Relaxed surfaces of ZnCaF4 (I41/a)

Miller indices refer to the conventional cell with roughly a = 5.3 Å, c = 10.9 Å. A slab's termination, or an adsorbate's site, needn't be the most stable one. Unless it was free, the lattice is the bulk crystal's, which may come from another functional.

A (112) slab (8 Ca, 32 F and 8 Zn atoms), relaxed in r2SCAN+rVV10:
48
Lattice="6.5942 0 0 0 7.4004 0 0 0 26.5308" pbc="T T F"
F 4.608 7.095 7.442
F 4.598 2.709 7.896
F 1.79 1.225 8.203
F 1.85 4.393 8.216
Ca 5.971 0.998 8.557
Zn 2.875 2.769 8.646
Ca 2.874 6.532 8.606
F 0.493 6.444 8.866
Zn 6.428 4.69 9.063
F 4.543 5.057 9.443
F 0.079 2.899 9.596
F 4.053 0.766 9.857
F 2.742 3.106 10.572
F 2.493 6.167 10.862
F 6.572 0.682 11.015
F 6.488 4.895 11.288
Ca 4.083 4.647 11.678
Zn 4.167 0.932 11.765
Ca 0.802 2.743 11.755
Zn 0.853 6.547 11.758
F 5.059 2.602 12.127
F 2.342 1.142 12.483
F 4.701 6.663 12.546
F 2.112 4.367 12.877
F 0.695 6.734 13.654
F 0.464 2.558 14.048
F 4.7 4.438 13.985
F 4.342 1.098 14.403
Ca 2.005 0.957 14.776
Zn 5.234 2.768 14.766
Zn 1.954 4.554 14.773
Ca 5.318 6.454 14.853
F 2.913 6.205 15.243
F 2.829 3.018 15.515
F 0.313 4.933 15.669
F 0.065 0.594 15.959
F 5.348 2.934 16.674
F 2.727 0.801 16.935
F 4.857 6.043 17.088
Zn 2.973 6.41 17.467
F 2.314 4.657 17.665
Zn 6.526 0.931 17.885
Ca 6.526 4.569 17.925
Ca 3.43 2.702 17.974
F 1.016 2.476 18.328
F 0.956 6.707 18.314
F 4.803 0.991 18.635
F 4.793 4.006 19.088

A (101) slab (10 Ca, 40 F and 10 Zn atoms), relaxed in r2SCAN+rVV10:
60
Lattice="5.2329 0 0 -2.6164 6.0529 0 0 0 38.2961" pbc="T T F"
F -0.665 2.65 7.644
Zn 3.587 1.249 8.427
F -0.359 5.775 8.488
F 2.114 5.746 8.692
Ca 0.678 3.874 9.022
F 2.008 2.126 9.142
F -0.573 2.093 10.2
Ca 0.952 0.309 10.288
F 2.305 4.186 10.83
F -0.277 4.656 11.048
Zn 3.551 2.895 11.638
F 2.348 1.357 11.808
F 5.065 0.281 12.304
Zn 1.119 4.918 12.474
F -0.399 2.914 13.098
F 2.239 3.553 13.393
Ca 1.205 1.398 13.822
F -0.109 5.502 13.852
Ca -1.348 3.918 15.023
F 2.658 5.876 15.007
F 2.912 1.782 15.363
F 0.299 2.458 15.725
Zn 3.883 0.361 16.218
F -0.05 5.063 16.605
F 2.668 4.016 16.975
Zn 1.288 2.734 17.356
F 4.879 0.61 17.85
F 2.277 1.276 18.145
Ca -1.31 5.211 18.55
F -0.047 3.24 18.642
Ca 3.926 1.638 19.746
F 2.663 3.609 19.654
F 0.34 5.573 20.152
F 0.354 0.185 20.446
Zn 1.328 4.115 20.94
F -0.051 2.833 21.321
F 2.667 1.786 21.692
Zn 1.35 0.435 22.078
F 2.317 4.39 22.571
F -0.296 5.067 22.933
F -0.042 0.972 23.289
Ca 3.965 2.93 23.274
F 2.725 1.347 24.444
Ca 1.411 5.451 24.475
F 0.377 3.295 24.903
F 3.015 3.934 25.198
Zn 1.497 1.931 25.823
F 0.168 0.515 25.992
F 0.269 5.492 26.488
Zn -0.934 3.953 26.658
F 2.894 2.193 27.248
F 0.312 2.662 27.466
Ca 4.281 0.487 28.008
F -2.044 4.756 28.096
F 0.608 4.723 29.154
Ca 1.939 2.975 29.274
F 0.503 1.102 29.605
F 2.975 1.074 29.808
Zn -0.971 5.599 29.869
F 3.282 4.199 30.652

A (001) slab (4 Ca, 16 F and 4 Zn atoms), relaxed in r2SCAN+rVV10:
24
Lattice="5.2329 0 0 0 5.2329 0 0 0 25.1833" pbc="T T F"
F 3.719 2.625 7.556
F 1.514 5.224 7.556
Zn 2.616 3.925 8.369
Ca 0 1.308 8.544
F 1.262 2.974 9.387
F 3.971 4.876 9.387
F 1.229 0.391 10.296
F 4.004 2.226 10.296
Ca 0 3.925 11.203
Zn 2.616 1.308 11.25
F 1.664 2.682 12.19
F 3.569 5.167 12.19
F 4.281 2.682 12.993
F 0.952 5.167 12.993
Zn 0 1.308 13.933
Ca 2.616 3.925 13.98
F 3.845 0.391 14.887
F 1.387 2.226 14.887
F 3.879 2.974 15.796
F 1.354 4.876 15.796
Ca 2.616 1.308 16.639
Zn 0 3.925 16.815
F 1.102 2.625 17.627
F 4.13 5.224 17.627

A (123) slab (18 Ca, 72 F and 18 Zn atoms), relaxed in r2SCAN+rVV10:
108
Lattice="6.5942 0 0 -2.0763 11.5154 0 0 0 33.6209" pbc="T T F"
F 0.164 4.816 7.691
F 4.148 3.352 8.163
F 0.719 1.617 8.485
Zn 5.107 5.057 8.594
Ca 1.802 3.689 8.782
F 3.147 5.54 8.866
F 2.434 11.264 9.076
F -1.442 9.972 9.355
Ca 5.143 1.816 9.45
F 5.28 6.708 9.641
Zn 1.626 0.279 9.713
F 2.793 1.868 9.984
F -0.352 3.878 10.027
F 2.23 8.469 10.085
Zn 3.366 10.065 10.25
Ca -0.049 8.403 10.542
F -0.01 0.593 10.749
Ca 3.202 6.539 10.91
F 2.205 4.252 11.042
F 0.466 10.61 10.952
F 0.879 6.428 11.242
F 4.472 8.446 11.594
F 4.751 2.271 11.662
Zn 0.022 4.794 11.78
Zn 2.968 2.805 12.099
F 4.748 5.301 12.117
F 2.99 10.571 12.13
F 2.007 1.247 12.649
F 0.406 8.609 12.794
Ca 6.313 1.06 12.908
F 0.352 3.283 12.923
F 2.823 6.922 13.202
Ca 0.95 10.812 13.214
Zn 4.138 9.054 13.436
F -1.353 10.637 13.624
F 2.977 3.775 13.798
F 0.127 5.677 13.968
F 4.385 1.027 14.052
Zn 1.142 7.366 14.078
Ca 4.34 5.557 14.414
F 2.485 9.399 14.398
F 4.947 7.777 14.663
F 0.252 1.535 15.135
Ca 1.037 3.742 15.073
F 5.254 3.648 15.434
F 0.624 11.123 15.458
F 2.304 5.641 15.619
Zn 4.368 1.959 15.737
F 0.873 8.027 15.856
Zn 1.043 0.14 16.218
F 2.561 2.435 16.291
F 4.477 10.081 16.304
F 4.936 5.94 16.638
Ca 2.214 9.888 16.655
F 4.83 0.577 16.983
Ca -1.118 8.145 16.966
F 0.611 4.082 17.33
F 3.213 7.951 17.317
Zn 2.129 6.377 17.403
F 0.223 10.005 17.765
Zn 5.398 4.558 17.884
F 0.868 0.876 18.002
F 4.512 2.869 18.187
F 0.471 6.91 18.163
Ca 2.134 2.775 18.548
F 2.92 4.982 18.486
F 2.743 10.255 18.958
Ca 5.426 0.96 19.207
F -1.389 8.634 19.223
Zn -0.047 10.666 19.543
F 5.382 5.49 19.569
F 3.045 0.84 19.653
F 0.195 2.742 19.823
F 2.449 7.395 19.997
Zn 3.552 8.978 20.185
Ca 0.146 7.22 20.407
F -1.728 11.11 20.419
F 2.82 3.234 20.698
Ca 3.454 5.457 20.713
F 0.69 9.423 20.827
F 1.165 5.269 20.972
F 5.018 1.216 21.504
Zn 0.204 3.711 21.521
F 4.7 7.461 21.491
Zn 3.15 1.723 21.841
F 5.015 4.246 21.959
F 3.218 9.586 22.027
F 2.293 0.089 22.379
F 0.967 2.265 22.579
F 0.63 7.423 22.669
Ca 4.488 11.493 22.711
F 3.182 5.924 22.872
Ca 1.145 9.629 23.079
Zn 4.324 7.967 23.371
F -1.134 9.563 23.536
F 3.524 2.639 23.594
F 0.379 4.649 23.637
Zn 1.546 6.237 23.908
F 2.41 11.325 23.98
Ca 4.624 4.701 24.171
F 2.538 8.06 24.266
F 5.256 6.769 24.545
F 0.025 0.977 24.755
Ca 1.37 2.828 24.839
Zn 4.659 1.46 25.027
F 2.453 4.899 25.136
F 5.618 3.165 25.457
F 3.008 1.701 25.93

A (111) slab (12 Ca, 48 F and 12 Zn atoms), relaxed in r2SCAN+rVV10:
72
Lattice="7.4004 0 0 -3.7002 11.5264 0 0 0 26.1966" pbc="T T F"
F 4.783 0.391 7.95
F -2.154 11.305 8.04
Ca 2.808 1.509 8.542
F 4.756 2.929 8.589
F 0.59 2.264 8.747
Zn 6.172 1.624 8.787
F 3.167 8.952 8.864
F -0.039 5.071 9.123
F -1.026 9.002 9.122
Zn -2.707 10.038 9.349
Ca 1.09 9.98 9.294
F 4.295 5.627 9.63
F 2.9 11.478 9.74
F 1.155 7.71 9.78
Ca -0.967 6.838 9.956
F 3.302 0.06 10.176
F 2.809 2.988 10.222
Zn 2.906 7.037 10.158
Zn 4.567 3.867 10.535
Ca 0.715 3.716 10.661
F 6.09 2.48 10.754
F 4.523 7.881 10.783
F 2.047 5.564 11.155
F -2.643 10.512 11.302
F -1.156 5.088 11.486
F 1.523 10.023 11.506
F 1.194 1.575 11.941
Zn 2.68 0.301 12.031
Ca 6.562 0.345 12.01
F -0.576 7.771 12.083
F 4.437 1.018 12.452
F 4.032 3.922 12.475
F 2.6 7.777 12.616
Zn 0.905 8.757 12.845
Ca -2.65 8.749 12.854
F 0.787 4.094 13.021
F -0.787 10.226 13.175
Ca 2.65 5.571 13.342
Zn -0.905 5.563 13.352
F 4.8 6.543 13.581
F 6.663 1.775 13.745
F 3.368 10.398 13.722
F 0.576 6.549 14.114
Ca 4.538 2.449 14.186
Zn 1.02 2.492 14.166
F 2.507 1.218 14.255
F 5.878 4.297 14.691
F 1.156 9.232 14.711
F 2.643 3.808 14.894
F -2.047 8.756 15.041
F 5.011 0.314 15.443
F 2.877 6.439 15.414
Ca -0.715 10.604 15.536
Zn 2.833 10.453 15.662
F 0.398 2.733 16.021
Zn 4.495 7.283 16.038
F -2.809 11.332 15.975
Ca 0.967 7.482 16.241
F -1.155 6.61 16.417
F 4.5 2.842 16.457
F 3.106 8.693 16.567
Zn 2.707 4.282 16.848
Ca -1.09 4.34 16.902
F 1.026 5.318 17.075
F 0.039 9.249 17.074
F 4.233 5.368 17.332
F 3.11 0.529 17.45
Zn 4.928 1.17 17.41
F 2.645 11.391 17.608
Ca 0.892 1.285 17.655
F 6.318 2.402 18.247
F 2.154 3.015 18.157

A (111) slab (18 Ca, 72 F and 18 Zn atoms), relaxed in r2SCAN+rVV10:
108
Lattice="7.4004 0 0 -3.7002 11.5264 0 0 0 31.4532" pbc="T T F"
F 4.746 0.483 7.82
F -2.124 11.306 7.997
Ca 2.784 1.531 8.495
F 3.115 9.13 8.583
Zn 6.136 1.679 8.717
F 4.705 2.97 8.651
F 0.568 2.277 8.77
F -0.957 8.937 9.008
F 0.095 5.056 9.209
Zn -2.678 9.936 9.208
Ca 1.11 9.986 9.165
F 6.45 0.039 9.688
F 4.378 5.544 9.837
F 1.26 7.683 9.843
Ca -0.901 6.804 9.983
F 3.347 0.079 10.093
Zn 2.917 6.897 10.331
F 2.811 2.816 10.372
F 4.508 7.966 10.55
Zn 4.526 3.771 10.672
F 6.082 2.508 10.817
Ca 0.73 3.667 10.788
F -2.737 10.54 11.105
F 2.147 5.399 11.298
F 1.43 10.033 11.423
F -0.933 5.126 11.632
Zn 2.654 0.424 11.864
Ca 6.473 0.368 11.906
F 1.083 1.548 11.985
F -0.616 7.92 11.996
F 2.666 7.705 12.447
F 4.381 1.07 12.516
F 4.172 3.905 12.621
Zn 0.989 8.686 12.721
Ca -2.66 8.791 12.693
F -1.116 10.461 13.098
F 0.99 3.976 13.221
Zn -0.871 5.535 13.519
Ca 2.778 5.539 13.5
F 4.875 6.566 13.502
F 3.131 10.3 13.503
F 6.673 1.478 13.972
F 0.719 6.552 13.976
F 2.492 1.382 14.439
Ca 4.581 2.403 14.388
Zn 0.894 2.451 14.383
F 0.697 9.205 14.531
F -1.269 4.106 14.748
F -2.421 8.965 14.944
F 3.031 3.971 15.166
Ca -0.934 10.738 15.335
Zn 2.742 10.822 15.325
F 4.794 0.281 15.448
F 2.993 6.786 15.461
F -1.094 6.494 16.005
F -2.993 11.516 15.992
Zn 4.659 7.479 16.128
Ca 0.934 7.564 16.118
F 0.669 2.804 16.287
F 2.421 9.337 16.509
F 4.969 2.669 16.705
F -0.697 9.096 16.923
F 1.209 5.393 17.014
Zn 2.806 4.324 17.07
Ca -0.881 4.372 17.065
F 2.981 0.223 17.478
F 4.428 5.297 17.481
Zn 4.571 1.24 17.934
F 6.226 0.209 17.951
Ca 0.922 1.236 17.953
F 4.269 8.002 17.951
F 2.711 2.799 18.232
F 1.116 7.84 18.355
Zn -0.989 9.616 18.732
F -0.472 2.87 18.833
Ca 2.66 9.51 18.76
F -0.681 5.705 18.937
F -2.666 10.597 19.006
F 2.618 5.227 19.468
Ca 4.628 6.407 19.547
F 0.616 10.381 19.457
Zn 1.046 6.351 19.589
F 4.633 1.649 19.821
F -1.43 8.268 20.03
F 1.553 1.376 20.155
F 2.737 7.762 20.348
F 5.019 4.267 20.636
Ca 2.97 3.108 20.665
Zn -0.826 3.004 20.781
F 2.892 10.336 20.903
F 0.889 3.959 21.081
Zn -2.917 11.405 21.122
F 0.353 6.696 21.361
Ca 0.901 11.497 21.471
F 6.723 1.231 21.616
F -1.26 10.618 21.61
F 4.65 6.736 21.765
F 3.605 1.719 22.244
Zn 2.678 8.365 22.245
Ca -1.11 8.315 22.288
F 0.957 9.364 22.445
F 3.132 4.498 22.683
Zn 4.965 5.096 22.736
F -1.005 3.805 22.802
F 4.285 9.171 22.87
Ca 0.916 5.244 22.958
F 2.124 6.995 23.457
F -1.045 6.292 23.633

A (107) slab (14 Ca, 56 F and 14 Zn atoms), relaxed in r2SCAN+rVV10:
84
Lattice="5.2329 0 0 -2.6164 19.1111 0 0 0 26.0508" pbc="T T F"
F -0.016 4.546 7.606
F 2.382 13.361 7.823
F 2.856 2.433 8.117
Ca 1.146 6.246 8.292
F -0.007 10.646 8.446
F -0.3 7.786 8.739
F -2.343 18.799 8.826
Zn 4.011 3.728 8.855
Zn 1.598 14.696 8.915
Ca -1.52 12.09 9.079
F 2.968 5.356 9.182
F 2.22 8.062 9.21
F 2.99 16 9.17
F -0.037 13.764 9.449
Ca 1.622 1.24 9.503
F 0.524 16.327 9.544
Zn 0.875 9.415 9.587
Zn 1.846 17.712 9.963
F -0.015 2.783 10.078
F 0.3 5.518 10.215
F 2.142 10.892 10.312
F 3.339 0.175 10.526
F 2.595 13.601 10.489
Ca 3.806 7.094 10.63
F 2.587 2.987 10.741
Ca -1.037 15.315 10.976
F -0.246 9.014 11.116
F -0.51 11.748 11.117
Zn 1.327 4.325 11.376
Zn 1.201 12.568 11.479
F 0.727 0.622 11.555
F 2.646 16.994 11.616
F 2.432 8.435 11.93
F 2.596 5.654 11.964
Ca 4.091 1.859 12.099
F 0.652 14.327 12.137
F -0.036 16.956 12.212
Ca 3.685 10.285 12.525
F -0.024 3.844 12.646
F -0.269 6.731 12.644
Zn -1.167 18.408 12.779
F 1.917 11.613 12.989
F -1.917 14.683 13.061
Zn 1.167 7.887 13.272
F 2.886 0.453 13.406
F 2.641 3.34 13.405
Ca 1.548 16.01 13.526
F 0.036 9.339 13.839
F -0.652 11.968 13.914
Ca 3.758 5.325 13.952
F 0.021 1.53 14.087
F -2.432 17.86 14.121
F 2.587 9.301 14.435
F 1.889 6.562 14.496
Zn -1.201 13.728 14.572
Zn 1.29 2.859 14.675
F 0.51 14.548 14.934
F 0.246 17.281 14.935
Ca 1.037 10.98 15.075
F 0.03 4.197 15.31
Ca 4.043 0.09 15.421
F -0.723 7.009 15.525
F 2.638 12.694 15.561
F 3.091 15.404 15.738
F 2.316 1.666 15.835
F 2.631 4.401 15.973
Zn 3.387 8.584 16.088
Ca 0.995 5.944 16.548
F -0.524 9.968 16.507
Zn -0.875 16.88 16.464
F 0.037 12.531 16.602
F -2.22 18.234 16.841
F 4.882 1.828 16.869
F 2.243 10.295 16.881
Ca 1.52 14.205 16.972
Zn 3.635 11.599 17.136
Zn 3.839 3.456 17.196
F 2.343 7.496 17.224
F 0.3 18.509 17.312
F 0.007 15.649 17.605
Ca 1.471 0.938 17.759
F -0.24 4.751 17.934
F 2.851 12.934 18.227
F 2.633 2.638 18.445

A (107) slab (22 Ca, 88 F and 22 Zn atoms), relaxed in r2SCAN+rVV10:
132
Lattice="5.2329 0 0 -2.6164 19.1111 0 0 0 32.0289" pbc="T T F"
F -0.031 4.574 7.56
F 2.37 13.39 7.814
F 2.815 2.467 8.114
Ca 1.158 6.244 8.284
F -0.036 10.63 8.429
F -0.292 7.783 8.743
Zn 4.02 3.737 8.817
F -2.386 18.82 8.822
Zn 1.584 14.717 8.918
Ca -1.522 12.108 9.06
F 2.973 5.355 9.182
F 2.971 16.027 9.185
F 2.218 8.045 9.254
F -0.057 13.792 9.438
Ca 1.603 1.246 9.496
Zn 0.877 9.427 9.574
F 0.509 16.345 9.579
F -0.069 2.737 10.035
Zn 1.838 17.728 9.984
F 0.299 5.47 10.176
F 2.153 10.884 10.267
F 2.581 13.608 10.468
F 3.293 0.16 10.559
Ca 3.828 7.075 10.631
F 2.534 2.967 10.771
Ca -1.057 15.329 10.988
F -0.472 11.723 11.075
F -0.159 8.966 11.153
Zn 1.314 4.331 11.4
F 0.69 0.603 11.537
Zn 1.213 12.578 11.48
F 2.609 17.009 11.649
F 2.595 5.648 11.975
F 2.537 8.423 12.014
Ca 4.062 1.851 12.094
F 0.618 14.317 12.151
F -0.087 16.952 12.294
Ca 3.782 10.276 12.537
F -0.089 3.819 12.584
F -0.182 6.633 12.577
Zn -1.19 18.448 12.793
F 2.016 11.636 12.948
F -1.984 14.621 12.985
Zn 1.194 7.806 13.239
F 2.858 0.484 13.466
F 2.607 3.297 13.465
Ca 1.526 16.001 13.559
Ca 3.821 5.236 13.926
F 0.166 9.302 13.885
F -0.545 11.947 13.851
F 0.073 1.515 14.053
F -2.393 17.846 14.181
F 2.103 6.673 14.51
F 2.789 9.505 14.524
Zn -1.249 13.645 14.482
Zn 1.326 2.774 14.825
F 0.309 14.665 14.951
Ca 1.179 11.061 15.068
F 0.301 17.36 15.057
F 0.211 4.28 15.293
F -0.522 6.923 15.277
Ca 4.056 0.19 15.456
F 2.591 12.818 15.533
F 2.876 15.455 15.497
Zn 3.798 8.507 15.852
F 2.815 4.486 15.975
F 2.417 1.75 16.054
Zn -1.181 16.839 16.177
F -0.26 9.891 16.532
F 0.026 12.529 16.496
Ca 1.177 6.046 16.573
F -0.211 1.955 16.736
F -2.094 18.423 16.752
F 2.315 7.987 16.971
Ca 1.438 14.285 16.961
F 2.307 10.682 17.078
Zn 3.907 3.461 17.204
Zn -1.368 11.701 17.547
F -0.172 15.842 17.505
F 0.514 18.674 17.519
F -0.223 7.5 17.848
F -0.073 4.72 17.976
Ca 1.412 1 18.103
F 2.451 16.045 18.144
F 3.161 13.4 18.178
Ca 1.091 9.345 18.47
F 2.626 2.939 18.564
F 2.375 5.751 18.563
Zn 1.422 17.54 18.79
F -0.633 10.726 19.044
F 0.601 13.711 19.081
Zn 3.806 6.898 19.236
F 0.089 2.417 19.445
Ca -1.165 15.07 19.492
F -2.434 18.714 19.452
F 2.704 8.394 19.735
Ca 1.171 4.385 19.935
F 1.999 11.03 19.878
F 0.08 16.923 20.015
F 2.638 0.588 20.054
F 0.007 8.338 20.38
F -0.69 5.633 20.492
Zn 1.403 12.769 20.549
Zn 3.919 1.904 20.629
F 2.775 16.381 20.876
Ca 3.673 10.017 21.041
F 3.088 13.623 20.954
F 2.699 3.269 21.257
Ca -1.212 18.272 21.398
F 1.94 6.075 21.47
F 0.035 11.739 21.56
F 0.463 14.462 21.762
F 4.934 0.766 21.853
F 0.069 3.499 21.994
Zn 0.778 7.619 22.045
F 2.108 9.001 22.45
Ca 3.63 4.99 22.533
Zn 1.739 15.919 22.455
F 2.674 11.555 22.59
F 2.26 0.881 22.847
F -0.355 9.319 22.844
F 0.398 17.301 22.775
Ca -1.094 13.239 22.969
Zn 1.033 10.63 23.11
Zn 1.213 2.498 23.212
F -0.23 6.526 23.207
F -2.324 17.564 23.286
F 2.652 14.717 23.6
Ca 1.458 19.102 23.745
F 2.418 3.768 23.915
F 0.247 11.956 24.215
F 0.031 1.661 24.469

A (118) slab (16 Ca, 64 F and 16 Zn atoms), relaxed in r2SCAN+rVV10:
96
Lattice="7.4004 0 0 3.7002 15.7752 0 0 0 28.8824" pbc="T T F"
F 8.209 7.084 7.786
F 6.42 4.872 8.821
F 2.891 4.469 8.866
Zn 6.722 6.758 8.932
Ca 2.617 6.644 9.045
F 4.88 7.323 9.285
F 2.637 8.852 9.948
F 6.766 9.121 9.879
F 2.686 1.295 9.976
F 6.724 1.096 10.063
Zn 2.794 3.151 10.218
F 8.135 6.872 10.32
Ca 6.542 3.301 10.357
Ca 4.747 9.121 10.825
Zn 8.384 9.325 10.889
F 1.216 3.871 11.092
F 4.439 3.359 11.237
F 3.083 6.065 11.221
F 10.147 13.68 11.191
F 6.617 13.408 11.286
Zn 10.237 15.55 11.404
F 8.404 11.14 11.54
F 6.328 5.254 11.569
Ca 6.5 15.568 11.624
F 4.876 0.391 12.2
Zn 4.661 5.839 12.277
Ca 8.384 5.948 12.327
F 3.21 9.833 12.441
F 5.985 10.248 12.427
F 6.723 2.414 12.483
F 5.073 7.718 12.463
F 8.194 8.315 12.543
F 4.439 15.598 12.508
Zn 6.626 12.083 12.632
F 2.568 1.862 12.671
Ca 10.088 12.127 12.797
Ca 4.643 2.404 13.428
F 4.871 12.663 13.421
Zn 0.942 2.441 13.506
F 4.319 4.681 13.729
F 2.566 6.765 13.827
F 6.753 14.749 13.83
F 1.215 4.309 13.881
F 9.935 14.101 13.937
F 6.804 6.397 13.994
Zn 2.739 8.708 13.972
F 8.054 12.209 13.964
Ca 6.459 8.703 14.178
Ca 4.642 14.626 14.704
F 0.596 1.157 14.889
F 8.566 9.228 14.945
F 3.047 11.12 14.918
Zn 8.362 14.621 14.911
F 6.185 3.245 15.001
F 4.834 0.789 15.056
F 4.348 8.58 15.052
F 3.082 2.873 15.154
Zn 6.459 5.113 15.377
Ca 2.757 5.15 15.454
F 6.23 10.666 15.462
Ca 8.413 11.203 16.085
F 4.832 5.692 16.211
Zn 4.474 11.247 16.25
F 10.307 15.014 16.339
F 8.078 5.14 16.399
F 6.662 7.731 16.374
F 7.891 13.496 16.441
F 6.027 15.611 16.42
F 5.116 13.081 16.455
Ca 6.417 1.606 16.555
Zn 2.739 1.715 16.606
F 2.524 7.163 16.682
F 1.072 2.3 17.314
Ca 4.601 7.761 17.259
F 10.097 12.189 17.343
Zn 8.264 7.779 17.478
F 2.961 4.195 17.645
F 4.484 9.921 17.597
F 4.318 1.489 17.661
F 8.354 9.649 17.691
F 6.184 3.683 17.79
Zn 10.117 14.004 17.993
Ca 6.353 14.208 18.057
Ca 8.259 4.253 18.525
F 6.666 0.682 18.562
Zn 4.606 4.403 18.664
F 8.077 6.458 18.819
F 4.715 6.259 18.906
F 8.464 14.477 18.934
F 4.334 14.208 19.003
F 2.52 0.231 19.598
Ca 4.783 0.91 19.838
Zn 0.678 0.796 19.95
F 4.51 3.085 20.017
F 0.981 2.682 20.061
F 6.592 0.47 21.096

A (213) slab (12 Ca, 48 F and 12 Zn atoms), relaxed in r2SCAN+rVV10:
72
Lattice="6.5942 0 0 2.0763 11.5154 0 0 0 27.4427" pbc="T T F"
F 7.332 10.056 7.768
F 2.519 6.634 8.396
F 3.116 9.576 8.445
F 4.755 1.605 8.49
Zn 1.658 8.31 8.517
F 2.101 0.501 8.75
Ca 5.271 9.984 8.675
F 6.378 7.973 8.901
Ca 6.405 0.154 8.993
F 2.154 3.557 9.36
Zn 3.216 1.966 9.549
F 5.29 5.483 9.824
Ca 3.048 5.431 10.233
F 6.547 11.039 10.165
F 6.787 1.972 10.355
Zn 6.332 3.843 10.416
F 1.905 7.879 10.616
F 4.758 9.073 10.695
F 4.414 3.373 10.798
F 7.506 5.284 10.983
Ca 6.223 7.226 11.045
F 2.468 10.777 11.032
F 2.879 1.385 11.437
Zn 3.088 9.034 11.66
F 4.086 6.85 12.016
Zn 6.102 10.828 12.023
Ca 0.841 1.058 12.396
F 6.799 9.046 12.396
F 6.536 3.305 12.611
F 5.172 0.71 12.73
F 2.742 4.65 12.717
F 4.376 10.724 12.881
Ca 4.163 2.783 12.971
F 6.626 6.411 13.183
Zn 0.967 4.748 13.549
F 2.729 8.752 13.518
F 2.155 2.257 13.924
Zn 3.916 6.262 13.894
F 4.852 4.598 14.26
Ca 7.314 8.226 14.472
F 0.507 0.285 14.562
F 2.141 6.359 14.725
F 6.306 10.299 14.712
F 4.941 7.704 14.832
F 4.678 1.963 15.047
Ca 4.042 9.951 15.047
Zn 5.375 0.182 15.42
F 0.797 4.159 15.427
Zn 1.795 1.976 15.783
F 2.004 9.624 16.006
F 2.415 0.232 16.411
Ca 5.254 3.783 16.398
F 3.972 5.726 16.46
F 7.063 7.637 16.645
F 6.719 1.937 16.747
F 2.978 3.13 16.827
Zn 5.145 7.166 17.027
F 4.69 9.037 17.088
Ca 1.835 5.578 17.21
F 7.007 11.486 17.277
F 6.187 5.526 17.619
Zn 1.667 9.043 17.893
F 2.729 7.453 18.083
Ca 5.073 10.856 18.45
F 5.1 3.036 18.541
F 2.782 10.508 18.693
Ca 6.206 1.025 18.768
Zn 3.225 2.699 18.925
F 1.767 1.434 18.998
F 2.364 4.376 19.046
F 6.722 9.404 18.952
F 4.146 0.953 19.674

A (105) slab (12 Ca, 48 F and 12 Zn atoms), relaxed in r2SCAN+rVV10:
72
Lattice="5.2329 0 0 -2.6164 14.1752 0 0 0 27.39" pbc="T T F"
F -0.176 3.72 7.461
F -0.073 9.683 8.018
Zn 4.148 5.072 8.36
F 2.963 1.49 8.482
F -0.3 6.762 8.526
F 2.323 4.882 8.794
Ca 1.377 11.126 8.761
Ca 1.283 2.83 8.922
F 2.38 7.856 8.875
F -0.004 12.827 9.042
Zn -1.176 8.67 9.19
F 2.491 13.012 9.474
Zn 3.807 0.279 9.683
F 3.175 10.395 9.83
F -0.126 4.442 10.079
F 0.073 1.531 10.273
Ca 1.272 6.526 10.271
F 0.514 10.741 10.74
F -0.384 8.001 10.844
F 2.486 2.897 10.853
Ca -1.18 12.289 10.961
F 2.782 0.042 11.345
F 2.971 5.697 11.547
Zn 3.873 4.036 11.627
F 2.16 8.161 11.636
Zn 1.436 9.839 12.167
F -2.397 13.816 12.274
Ca 1.359 1.574 12.365
F 0.277 5.732 12.43
F 2.717 11.214 12.545
F -0.362 2.984 12.826
Ca -1.307 7.425 12.855
F 0.006 12.088 13.049
F -0.024 9.319 13.325
F 2.332 3.478 13.437
Zn 1.376 13.369 13.41
F 2.901 0.725 13.953
Zn 1.24 5.009 13.98
F 2.641 9.059 14.065
F 2.61 6.291 14.341
Ca -1.309 10.954 14.535
F 0.362 1.219 14.564
F -0.101 7.164 14.845
Ca 3.873 2.63 15.025
F 2.339 12.646 14.96
F -0.219 4.562 15.116
Zn 1.18 8.539 15.223
Zn 1.36 0.168 15.763
F 0.456 10.217 15.754
F -0.355 12.682 15.843
F 2.451 4.161 16.045
Ca 3.796 6.089 16.429
F 2.747 1.306 16.537
F 3 10.377 16.546
F 2.103 7.637 16.65
F -0.073 2.672 17.117
Ca 1.344 11.853 17.119
F -2.49 13.937 17.311
F -0.558 7.983 17.56
Zn 1.425 3.925 17.707
F 0.126 5.366 17.916
Zn -1.441 9.709 18.2
F 2.62 5.552 18.348
Ca 3.95 1.373 18.468
F 0.236 10.522 18.515
Ca 1.239 7.253 18.629
F 0.293 13.497 18.596
F 2.27 2.713 18.908
F 2.916 11.616 18.864
Zn -1.531 13.307 19.03
F 2.689 8.696 19.372
F 0.176 0.483 19.929
